Relaxed structures from a DFT study of interstitial Li at the coherent twin boundary on (111) in C (Fd-3m)

They can include metastable forms and reference structures, such as a clean host or a free molecule. Learned potentials proposed many of the starting structures, and made any amorphous part.

A guest at one site (C432Li, charge +1), relaxed in r2SCAN:
433
Lattice="7.5515 -4.3599 0 0 8.7197 0 0 0 37.0507" pbc="T T T"
C 3.776 -2.18 1.505
C 6.293 -2.18 1.505
C 0 0 1.505
C 2.517 0 1.506
C 5.034 0 1.505
C 1.259 2.18 1.505
C 3.776 2.18 1.505
C 6.293 2.18 1.505
C 0 4.36 1.506
C 2.517 4.36 1.505
C 5.034 4.36 1.506
C 1.259 6.54 1.505
C 5.035 -2.906 2.018
C 1.259 -0.727 2.018
C 3.776 -0.727 2.018
C 6.293 -0.726 2.018
C 0 1.454 2.018
C 2.517 1.454 2.019
C 5.034 1.454 2.018
C 1.259 3.633 2.019
C 3.776 3.633 2.019
C 6.293 3.633 2.018
C 0 5.813 2.018
C 2.517 5.813 2.018
C 5.035 -2.906 3.559
C 1.259 -0.727 3.559
C 3.776 -0.727 3.559
C 6.292 -0.726 3.559
C 0 1.454 3.559
C 2.517 1.453 3.56
C 5.034 1.454 3.559
C 1.258 3.634 3.56
C 3.776 3.634 3.56
C 6.294 3.634 3.559
C -0.001 5.814 3.559
C 2.517 5.813 3.559
C 6.294 -3.632 4.072
C 5.034 -1.453 4.073
C 1.259 0.726 4.072
C 3.776 0.726 4.072
C 6.292 0.728 4.072
C -0.001 2.907 4.072
C 2.517 2.907 4.074
C 5.035 2.907 4.072
C 1.258 5.087 4.072
C 3.777 5.087 4.072
C 0 7.267 4.073
C 2.517 7.265 4.072
C 6.296 -3.631 5.612
C 5.034 -1.453 5.614
C 7.548 -1.452 5.613
C 1.258 0.723 5.613
C 3.776 0.723 5.613
C 6.29 0.728 5.612
C 2.517 2.907 5.616
C 5.038 2.908 5.613
C 1.256 5.089 5.613
C 3.779 5.089 5.613
C 0 7.267 5.614
C 2.517 7.263 5.612
C 3.777 -2.179 6.129
C 6.292 -2.179 6.129
C 0 -0.001 6.129
C 2.517 -0.007 6.123
C 5.034 -0.001 6.129
C 7.545 0.004 6.123
C 1.255 2.178 6.123
C 3.779 2.178 6.123
C 6.294 2.181 6.129
C 2.517 4.364 6.123
C 5.041 4.364 6.123
C 1.258 6.54 6.129
C 3.779 -2.179 7.672
C 6.291 -2.177 7.672
C 2.517 -0.025 7.662
C 5.033 -0.003 7.672
C 7.53 0.013 7.662
C 1.236 2.167 7.658
C 3.799 2.167 7.658
C 6.295 2.183 7.672
C 2.517 4.386 7.658
C 5.056 4.373 7.662
C 1.255 6.541 7.672
C 0.001 8.717 7.672
C 5.039 -2.901 8.193
C 7.543 -2.911 8.193
C 3.779 -0.733 8.193
C 6.286 -0.726 8.193
C 2.517 1.393 8.165
C 5.043 1.449 8.193
C 7.547 1.459 8.193
C 6.3 3.634 8.193
C 1.206 3.664 8.165
C 3.828 3.664 8.165
C 2.517 5.823 8.193
C 1.256 7.987 8.193
Li 2.517 2.907 8.978
C 5.039 -2.901 9.763
C 7.543 -2.911 9.763
C 3.779 -0.733 9.763
C 6.286 -0.726 9.763
C 2.517 1.393 9.791
C 5.043 1.449 9.763
C 7.547 1.459 9.763
C 6.3 3.634 9.763
C 1.206 3.664 9.791
C 3.828 3.664 9.791
C 2.517 5.823 9.763
C 1.256 7.987 9.763
C 3.779 -2.179 10.284
C 6.291 -2.177 10.284
C 2.517 -0.025 10.294
C 5.033 -0.003 10.284
C 7.53 0.013 10.294
C 1.236 2.167 10.298
C 3.799 2.167 10.298
C 6.295 2.183 10.284
C 2.517 4.386 10.298
C 5.056 4.373 10.294
C 1.255 6.541 10.284
C 0.001 8.717 10.284
C 3.777 -2.179 11.826
C 6.292 -2.179 11.826
C 0 -0.001 11.826
C 2.517 -0.007 11.833
C 5.034 -0.001 11.826
C 7.545 0.004 11.833
C 1.255 2.178 11.832
C 3.779 2.178 11.832
C 6.294 2.181 11.826
C 2.517 4.364 11.832
C 5.041 4.364 11.833
C 1.258 6.54 11.826
C 6.296 -3.631 12.344
C 5.034 -1.453 12.341
C 7.548 -1.452 12.343
C 1.258 0.723 12.343
C 3.776 0.723 12.343
C 6.29 0.728 12.344
C 2.517 2.907 12.339
C 5.038 2.908 12.343
C 1.256 5.089 12.343
C 3.779 5.089 12.343
C 0 7.267 12.341
C 2.517 7.263 12.344
C 6.294 -3.632 13.884
C 5.034 -1.453 13.883
C 1.259 0.726 13.884
C 3.776 0.726 13.884
C 6.292 0.728 13.884
C -0.001 2.907 13.884
C 2.517 2.907 13.882
C 5.035 2.907 13.884
C 1.258 5.087 13.884
C 3.777 5.087 13.884
C 0 7.267 13.883
C 2.517 7.265 13.884
C 5.035 -2.906 14.397
C 1.259 -0.727 14.397
C 3.776 -0.727 14.397
C 6.292 -0.726 14.397
C 0 1.454 14.397
C 2.517 1.453 14.396
C 5.034 1.454 14.397
C 1.258 3.634 14.396
C 3.776 3.634 14.396
C 6.294 3.634 14.397
C -0.001 5.814 14.397
C 2.517 5.813 14.397
C 5.035 -2.906 15.937
C 1.259 -0.727 15.937
C 3.776 -0.727 15.937
C 6.293 -0.726 15.937
C 0 1.454 15.938
C 2.517 1.454 15.937
C 5.034 1.454 15.938
C 1.259 3.633 15.937
C 3.776 3.633 15.937
C 6.293 3.634 15.937
C 0 5.813 15.937
C 2.517 5.813 15.938
C 3.776 -2.18 16.45
C 6.293 -2.18 16.45
C 0 0 16.45
C 2.517 0 16.45
C 5.034 0 16.45
C 1.259 2.18 16.45
C 3.776 2.18 16.45
C 6.293 2.18 16.45
C 0 4.36 16.45
C 2.517 4.36 16.45
C 5.034 4.36 16.45
C 1.259 6.54 16.45
C 3.776 -2.18 17.991
C 6.293 -2.18 17.991
C 0 0 17.991
C 2.517 0 17.991
C 5.034 0 17.991
C 1.259 2.18 17.991
C 3.776 2.18 17.991
C 6.293 2.18 17.991
C 0 4.36 17.991
C 2.517 4.36 17.991
C 5.034 4.36 17.991
C 1.259 6.54 17.991
C 6.293 -3.633 18.504
C 2.517 -1.453 18.504
C 5.034 -1.453 18.504
C 1.259 0.727 18.504
C 3.776 0.727 18.504
C 6.293 0.727 18.504
C 0 2.907 18.504
C 2.517 2.907 18.504
C 5.034 2.907 18.504
C 1.259 5.087 18.504
C 3.776 5.087 18.504
C 0 7.267 18.504
C 6.293 -3.633 20.045
C 2.517 -1.453 20.045
C 5.034 -1.453 20.045
C 1.259 0.727 20.045
C 3.776 0.727 20.045
C 6.293 0.727 20.045
C 0 2.907 20.045
C 2.517 2.907 20.045
C 5.034 2.907 20.045
C 1.259 5.087 20.045
C 3.776 5.087 20.045
C 0 7.267 20.045
C 5.034 -2.906 20.558
C 1.259 -0.726 20.558
C 3.776 -0.726 20.558
C 6.293 -0.726 20.558
C 0 1.454 20.558
C 2.517 1.454 20.558
C 5.034 1.454 20.558
C 1.259 3.633 20.558
C 3.776 3.633 20.558
C 6.293 3.633 20.558
C 0 5.813 20.558
C 2.517 5.813 20.558
C 5.034 -2.906 22.098
C 1.259 -0.726 22.098
C 3.776 -0.726 22.098
C 6.293 -0.726 22.098
C 0 1.454 22.098
C 2.517 1.454 22.098
C 5.034 1.454 22.098
C 1.259 3.633 22.098
C 3.776 3.633 22.098
C 6.293 3.633 22.098
C 0 5.813 22.098
C 2.517 5.813 22.098
C 3.776 -2.18 22.611
C 6.293 -2.18 22.611
C 0 0 22.611
C 2.517 0 22.611
C 5.034 0 22.611
C 1.259 2.18 22.611
C 3.776 2.18 22.611
C 6.293 2.18 22.611
C 0 4.36 22.611
C 2.517 4.36 22.611
C 5.034 4.36 22.611
C 1.259 6.54 22.611
C 3.776 -2.18 24.152
C 6.293 -2.18 24.152
C 0 0 24.152
C 2.517 0 24.152
C 5.034 0 24.152
C 1.259 2.18 24.152
C 3.776 2.18 24.152
C 6.293 2.18 24.152
C 0 4.36 24.152
C 2.517 4.36 24.152
C 5.034 4.36 24.152
C 1.259 6.54 24.152
C 6.293 -3.633 24.665
C 2.517 -1.453 24.665
C 5.034 -1.453 24.665
C 1.259 0.727 24.665
C 3.776 0.727 24.665
C 6.293 0.727 24.665
C 0 2.907 24.665
C 2.517 2.907 24.665
C 5.034 2.907 24.665
C 1.259 5.087 24.665
C 3.776 5.087 24.665
C 0 7.267 24.665
C 6.293 -3.633 26.204
C 2.517 -1.453 26.204
C 5.034 -1.453 26.204
C 1.259 0.727 26.204
C 3.776 0.727 26.204
C 6.293 0.727 26.204
C 0 2.907 26.204
C 2.517 2.907 26.204
C 5.034 2.907 26.204
C 1.259 5.087 26.204
C 3.776 5.087 26.204
C 0 7.267 26.204
C 5.034 -2.906 26.721
C 1.259 -0.726 26.721
C 3.776 -0.726 26.721
C 6.293 -0.726 26.721
C 0 1.453 26.721
C 2.517 1.453 26.721
C 5.034 1.453 26.721
C 1.259 3.633 26.721
C 3.776 3.633 26.721
C 6.293 3.633 26.721
C 0 5.813 26.721
C 2.517 5.813 26.721
C 5.034 -2.906 28.285
C 1.259 -0.726 28.285
C 3.776 -0.726 28.285
C 6.293 -0.726 28.285
C 0 1.453 28.285
C 2.517 1.453 28.285
C 5.034 1.453 28.285
C 1.259 3.633 28.285
C 3.776 3.633 28.285
C 6.293 3.633 28.285
C 0 5.813 28.285
C 2.517 5.813 28.285
C 6.293 -3.633 28.802
C 2.517 -1.453 28.802
C 5.034 -1.453 28.802
C 1.259 0.727 28.802
C 3.776 0.727 28.802
C 6.293 0.727 28.802
C 0 2.907 28.802
C 2.517 2.907 28.802
C 5.034 2.907 28.802
C 1.259 5.087 28.802
C 3.776 5.087 28.802
C 0 7.267 28.802
C 6.293 -3.633 30.341
C 2.517 -1.453 30.341
C 5.034 -1.453 30.341
C 1.259 0.727 30.341
C 3.776 0.727 30.341
C 6.293 0.727 30.341
C 0 2.907 30.341
C 2.517 2.907 30.341
C 5.034 2.907 30.341
C 1.259 5.087 30.341
C 3.776 5.087 30.341
C 0 7.267 30.341
C 3.776 -2.18 30.855
C 6.293 -2.18 30.855
C 0 0 30.855
C 2.517 0 30.855
C 5.034 0 30.855
C 1.259 2.18 30.855
C 3.776 2.18 30.855
C 6.293 2.18 30.855
C 0 4.36 30.855
C 2.517 4.36 30.855
C 5.034 4.36 30.855
C 1.259 6.54 30.855
C 3.776 -2.18 32.395
C 6.293 -2.18 32.395
C 0 0 32.395
C 2.517 0 32.395
C 5.034 0 32.395
C 1.259 2.18 32.395
C 3.776 2.18 32.395
C 6.293 2.18 32.395
C 0 4.36 32.395
C 2.517 4.36 32.395
C 5.034 4.36 32.395
C 1.259 6.54 32.395
C 5.034 -2.906 32.908
C 1.259 -0.726 32.908
C 3.776 -0.726 32.908
C 6.293 -0.726 32.908
C 0 1.453 32.908
C 2.517 1.453 32.908
C 5.034 1.453 32.908
C 1.259 3.633 32.908
C 3.776 3.633 32.908
C 6.293 3.633 32.908
C 0 5.813 32.908
C 2.517 5.813 32.908
C 5.034 -2.906 34.449
C 1.259 -0.726 34.449
C 3.776 -0.726 34.449
C 6.293 -0.726 34.449
C 0 1.453 34.449
C 2.517 1.453 34.449
C 5.034 1.453 34.449
C 1.259 3.633 34.449
C 3.776 3.633 34.449
C 6.293 3.633 34.449
C 0 5.813 34.449
C 2.517 5.813 34.449
C 6.293 -3.633 34.962
C 2.517 -1.453 34.962
C 5.034 -1.453 34.962
C 1.259 0.727 34.962
C 3.776 0.727 34.962
C 6.293 0.727 34.962
C 0 2.907 34.962
C 2.517 2.907 34.962
C 5.034 2.907 34.962
C 1.259 5.087 34.962
C 3.776 5.087 34.962
C 0 7.267 34.962
C 6.293 -3.633 36.502
C 2.517 -1.453 36.502
C 5.034 -1.453 36.502
C 1.259 0.727 36.502
C 3.776 0.727 36.502
C 6.293 0.727 36.502
C 0 2.907 36.502
C 2.517 2.907 36.502
C 5.034 2.907 36.502
C 1.259 5.087 36.502
C 3.776 5.087 36.502
C 0 7.267 36.502
C 3.776 -2.18 37.015
C 6.293 -2.18 37.015
C 0 0 37.015
C 2.517 0 37.016
C 5.034 0 37.015
C 1.259 2.18 37.015
C 3.776 2.18 37.015
C 6.293 2.18 37.015
C 0 4.36 37.016
C 2.517 4.36 37.015
C 5.034 4.36 37.016
C 1.259 6.54 37.015

A guest at one site (C432Li, charge +1), relaxed in r2SCAN:
433
Lattice="7.5515 -4.3599 0 0 8.7197 0 0 0 37.0507" pbc="T T T"
C 3.776 -2.179 1.519
C 6.293 -2.179 1.519
C 0 0 1.519
C 2.517 0 1.519
C 5.034 0 1.519
C 1.259 2.18 1.519
C 3.776 2.18 1.519
C 6.293 2.18 1.519
C 0 4.36 1.519
C 2.517 4.36 1.519
C 5.035 4.36 1.519
C 1.259 6.54 1.519
C 5.034 -2.906 2.032
C 1.259 -0.726 2.032
C 3.776 -0.726 2.032
C 6.293 -0.726 2.032
C 0 1.454 2.032
C 2.517 1.454 2.032
C 5.035 1.454 2.032
C 1.259 3.634 2.032
C 3.776 3.634 2.032
C 6.293 3.634 2.032
C 0 5.814 2.032
C 2.517 5.814 2.032
C 5.034 -2.906 3.573
C 1.259 -0.726 3.573
C 3.776 -0.726 3.573
C 6.293 -0.726 3.573
C 0 1.454 3.573
C 2.517 1.454 3.573
C 5.034 1.454 3.573
C 1.259 3.634 3.573
C 3.776 3.634 3.573
C 6.293 3.634 3.573
C 0 5.814 3.573
C 2.517 5.814 3.573
C 6.293 -3.633 4.086
C 2.517 -1.453 4.086
C 5.034 -1.453 4.086
C 1.259 0.727 4.086
C 3.776 0.727 4.086
C 6.293 0.727 4.086
C 0 2.907 4.086
C 2.517 2.907 4.086
C 5.034 2.907 4.086
C 1.259 5.087 4.086
C 3.776 5.087 4.086
C 0 7.267 4.086
C 6.293 -3.633 5.626
C 2.517 -1.453 5.626
C 5.034 -1.453 5.626
C 1.259 0.727 5.626
C 3.776 0.727 5.626
C 6.293 0.727 5.626
C 0 2.907 5.626
C 2.517 2.907 5.626
C 5.034 2.907 5.626
C 1.259 5.087 5.626
C 3.776 5.087 5.626
C 0 7.267 5.626
C 3.776 -2.179 6.14
C 6.293 -2.179 6.14
C 0 0.001 6.14
C 2.517 0.001 6.14
C 5.034 0.001 6.14
C 1.259 2.18 6.14
C 3.776 2.18 6.14
C 6.293 2.18 6.14
C 0 4.36 6.14
C 2.517 4.36 6.14
C 5.034 4.36 6.14
C 1.259 6.54 6.14
C 3.776 -2.179 7.679
C 6.293 -2.179 7.679
C 0 0.001 7.679
C 2.517 0.001 7.679
C 5.034 0.001 7.679
C 1.259 2.18 7.679
C 3.776 2.18 7.679
C 6.293 2.18 7.679
C 0 4.36 7.679
C 2.517 4.36 7.679
C 5.034 4.36 7.679
C 1.259 6.54 7.679
C 5.034 -2.906 8.195
C 1.259 -0.726 8.195
C 3.776 -0.726 8.195
C 6.293 -0.726 8.195
C 0 1.454 8.195
C 2.517 1.454 8.195
C 5.034 1.454 8.195
C 1.259 3.634 8.195
C 3.776 3.634 8.195
C 6.293 3.634 8.195
C 0 5.814 8.195
C 2.517 5.814 8.195
C 5.034 -2.906 9.76
C 1.259 -0.726 9.76
C 3.776 -0.726 9.76
C 6.293 -0.726 9.76
C 0 1.454 9.76
C 2.517 1.454 9.76
C 5.034 1.454 9.76
C 1.259 3.634 9.76
C 3.776 3.634 9.76
C 6.293 3.634 9.76
C 0 5.814 9.76
C 2.517 5.814 9.76
C 3.776 -2.179 10.277
C 6.293 -2.179 10.277
C 0 0.001 10.277
C 2.517 0.001 10.277
C 5.034 0.001 10.277
C 1.259 2.18 10.277
C 3.776 2.18 10.277
C 6.293 2.18 10.277
C 0 4.36 10.277
C 2.517 4.36 10.277
C 5.034 4.36 10.277
C 1.259 6.54 10.277
C 3.776 -2.179 11.816
C 6.293 -2.179 11.816
C 0 0.001 11.816
C 2.517 0.001 11.816
C 5.034 0.001 11.816
C 1.259 2.18 11.816
C 3.776 2.18 11.816
C 6.293 2.18 11.816
C 0 4.36 11.816
C 2.517 4.36 11.816
C 5.034 4.36 11.816
C 1.259 6.54 11.816
C 6.293 -3.633 12.329
C 2.517 -1.453 12.329
C 5.034 -1.453 12.329
C 1.259 0.727 12.329
C 3.776 0.727 12.329
C 6.293 0.727 12.329
C 0 2.907 12.329
C 2.517 2.907 12.329
C 5.034 2.907 12.329
C 1.259 5.087 12.329
C 3.776 5.087 12.329
C 0 7.267 12.329
C 6.293 -3.633 13.869
C 2.517 -1.453 13.869
C 5.034 -1.453 13.869
C 1.259 0.727 13.869
C 3.776 0.727 13.869
C 6.293 0.727 13.869
C 0 2.907 13.869
C 2.517 2.907 13.869
C 5.034 2.907 13.869
C 1.259 5.087 13.869
C 3.776 5.087 13.869
C 0 7.267 13.869
C 5.034 -2.906 14.382
C 1.259 -0.726 14.382
C 3.776 -0.726 14.382
C 6.293 -0.726 14.382
C 0 1.454 14.382
C 2.517 1.454 14.382
C 5.035 1.454 14.382
C 1.259 3.634 14.382
C 3.776 3.634 14.382
C 6.293 3.634 14.382
C 0 5.814 14.382
C 2.517 5.814 14.382
C 5.035 -2.906 15.923
C 1.259 -0.726 15.923
C 3.776 -0.726 15.923
C 6.293 -0.726 15.923
C 0 1.454 15.923
C 2.517 1.454 15.923
C 5.035 1.454 15.923
C 1.259 3.634 15.923
C 3.776 3.634 15.923
C 6.293 3.634 15.923
C 0 5.814 15.923
C 2.517 5.814 15.923
C 3.776 -2.179 16.436
C 6.293 -2.179 16.436
C 0 0 16.436
C 2.517 0 16.436
C 5.034 0 16.436
C 1.259 2.18 16.436
C 3.776 2.18 16.436
C 6.293 2.18 16.436
C 0 4.36 16.436
C 2.517 4.36 16.436
C 5.035 4.36 16.436
C 1.259 6.54 16.436
C 3.776 -2.179 17.977
C 6.293 -2.179 17.977
C 0 0 17.977
C 2.517 0 17.977
C 5.035 0 17.977
C 1.259 2.18 17.977
C 3.776 2.18 17.977
C 6.293 2.18 17.977
C 0 4.36 17.977
C 2.517 4.36 17.977
C 5.035 4.36 17.977
C 1.259 6.54 17.977
C 6.293 -3.633 18.49
C 2.517 -1.453 18.49
C 5.035 -1.453 18.49
C 1.259 0.727 18.49
C 3.776 0.727 18.49
C 6.293 0.727 18.49
C 0 2.907 18.49
C 2.517 2.907 18.49
C 5.035 2.907 18.49
C 1.259 5.087 18.49
C 3.776 5.087 18.49
C 0 7.267 18.49
C 6.293 -3.633 20.031
C 2.517 -1.453 20.031
C 5.035 -1.453 20.03
C 1.259 0.727 20.031
C 3.776 0.727 20.03
C 6.293 0.727 20.03
C 0 2.907 20.031
C 2.517 2.907 20.03
C 5.034 2.907 20.031
C 1.259 5.087 20.03
C 3.776 5.087 20.03
C 0 7.267 20.031
C 5.035 -2.906 20.543
C 1.259 -0.726 20.544
C 3.776 -0.726 20.544
C 6.293 -0.726 20.544
C 0 1.454 20.544
C 2.517 1.454 20.543
C 5.034 1.454 20.544
C 1.259 3.634 20.544
C 3.776 3.634 20.544
C 6.293 3.634 20.544
C 0 5.814 20.543
C 2.517 5.814 20.544
C 5.035 -2.906 22.084
C 1.259 -0.726 22.085
C 3.777 -0.727 22.084
C 6.293 -0.725 22.084
C 0 1.454 22.085
C 2.517 1.454 22.084
C 5.034 1.453 22.084
C 1.259 3.634 22.084
C 3.775 3.633 22.084
C 6.293 3.634 22.085
C 0 5.814 22.084
C 2.518 5.813 22.084
C 3.777 -2.18 22.597
C 6.293 -2.179 22.597
C 0 0 22.599
C 2.518 0 22.597
C 5.035 0 22.598
C 1.259 2.181 22.597
C 3.775 2.18 22.597
C 6.292 2.18 22.597
C 0 4.362 22.597
C 2.517 4.36 22.598
C 5.034 4.36 22.597
C 1.259 6.54 22.597
C 3.779 -2.181 24.137
C 6.292 -2.176 24.138
C 0 0 24.142
C 2.521 -0.001 24.138
C 5.035 0 24.14
C 1.259 2.184 24.138
C 3.773 2.179 24.137
C 6.29 2.178 24.138
C 0 4.364 24.137
C 2.517 4.36 24.14
C 5.031 4.359 24.138
C 1.262 6.538 24.138
C 6.29 -3.631 24.648
C 2.524 -1.456 24.648
C 1.262 0.729 24.648
C 0 2.914 24.648
C 5.028 2.903 24.648
C 0 7.263 24.648
C 5.035 -1.452 24.654
C 3.777 0.726 24.654
C 6.292 0.727 24.654
C 2.517 2.908 24.654
C 1.26 5.087 24.654
C 3.775 5.086 24.654
C 6.27 -3.62 26.183
C 2.539 -1.465 26.187
C 5.036 -1.45 26.197
C 1.282 0.74 26.183
C 3.778 0.725 26.197
C 6.29 0.727 26.197
C 0 2.932 26.187
C 2.516 2.91 26.197
C 5.013 2.894 26.187
C 1.262 5.086 26.197
C 3.774 5.084 26.197
C 0 7.241 26.183
C 5.026 -2.901 26.718
C 1.311 -0.756 26.69
C 3.783 -0.727 26.718
C 6.29 -0.72 26.718
C 5.03 1.448 26.718
C 0 1.514 26.69
C 2.526 1.459 26.718
C 1.262 3.64 26.718
C 3.769 3.633 26.718
C 6.241 3.603 26.69
C 0 5.804 26.718
C 2.521 5.808 26.718
Li 0 0 27.503
C 5.026 -2.901 28.288
C 1.311 -0.756 28.316
C 3.783 -0.727 28.288
C 6.29 -0.72 28.288
C 5.03 1.448 28.288
C 0 1.514 28.316
C 2.526 1.459 28.288
C 1.262 3.64 28.288
C 3.769 3.633 28.288
C 6.241 3.603 28.316
C 0 5.804 28.288
C 2.521 5.808 28.288
C 6.27 -3.62 28.823
C 2.539 -1.465 28.819
C 5.036 -1.45 28.809
C 1.282 0.74 28.823
C 3.778 0.725 28.809
C 6.29 0.727 28.809
C 0 2.932 28.819
C 2.516 2.91 28.809
C 5.013 2.894 28.819
C 1.262 5.086 28.809
C 3.774 5.084 28.809
C 0 7.241 28.823
C 6.29 -3.631 30.358
C 2.524 -1.456 30.358
C 5.035 -1.452 30.352
C 1.262 0.729 30.358
C 3.777 0.726 30.352
C 6.292 0.727 30.352
C 0 2.914 30.358
C 2.517 2.908 30.352
C 5.028 2.903 30.358
C 1.26 5.087 30.352
C 3.775 5.086 30.352
C 0 7.263 30.358
C 3.779 -2.181 30.869
C 6.292 -2.176 30.868
C 0 0 30.864
C 2.521 -0.001 30.868
C 5.035 0 30.866
C 1.259 2.184 30.868
C 3.773 2.179 30.869
C 6.29 2.178 30.868
C 0 4.364 30.869
C 2.517 4.36 30.866
C 5.031 4.359 30.868
C 1.261 6.538 30.868
C 3.777 -2.18 32.409
C 6.293 -2.179 32.409
C 0 0 32.407
C 2.518 0 32.409
C 5.035 0 32.408
C 1.259 2.181 32.409
C 3.775 2.18 32.409
C 6.292 2.18 32.409
C 0 4.362 32.409
C 2.517 4.36 32.408
C 5.034 4.36 32.409
C 1.259 6.54 32.409
C 5.035 -2.906 32.922
C 1.259 -0.726 32.921
C 3.777 -0.727 32.922
C 6.293 -0.725 32.922
C 0 1.454 32.921
C 2.517 1.454 32.922
C 5.034 1.453 32.922
C 1.259 3.634 32.922
C 3.775 3.633 32.922
C 6.293 3.634 32.921
C 0 5.814 32.922
C 2.518 5.813 32.922
C 5.035 -2.906 34.463
C 1.259 -0.726 34.462
C 3.776 -0.726 34.463
C 6.293 -0.726 34.463
C 0 1.454 34.462
C 2.517 1.454 34.463
C 5.034 1.454 34.463
C 1.259 3.634 34.463
C 3.776 3.634 34.463
C 6.293 3.634 34.462
C 0 5.814 34.463
C 2.517 5.814 34.463
C 6.293 -3.633 34.976
C 2.517 -1.453 34.975
C 5.035 -1.453 34.976
C 1.259 0.727 34.976
C 3.776 0.727 34.976
C 6.293 0.727 34.976
C 0 2.907 34.975
C 2.517 2.907 34.976
C 5.034 2.907 34.975
C 1.259 5.087 34.976
C 3.776 5.087 34.976
C 0 7.267 34.976
C 6.293 -3.633 36.516
C 2.517 -1.453 36.516
C 5.035 -1.453 36.516
C 1.259 0.727 36.516
C 3.776 0.727 36.516
C 6.293 0.727 36.516
C 0 2.907 36.516
C 2.517 2.907 36.516
C 5.035 2.907 36.516
C 1.259 5.087 36.516
C 3.776 5.087 36.516
C 0 7.267 36.516
C 3.776 -2.179 37.029
C 6.293 -2.179 37.029
C 0 0.001 37.029
C 2.517 0 37.029
C 5.034 0 37.029
C 1.259 2.18 37.029
C 3.776 2.18 37.029
C 6.293 2.18 37.029
C 0 4.36 37.029
C 2.517 4.36 37.029
C 5.035 4.36 37.029
C 1.259 6.54 37.029
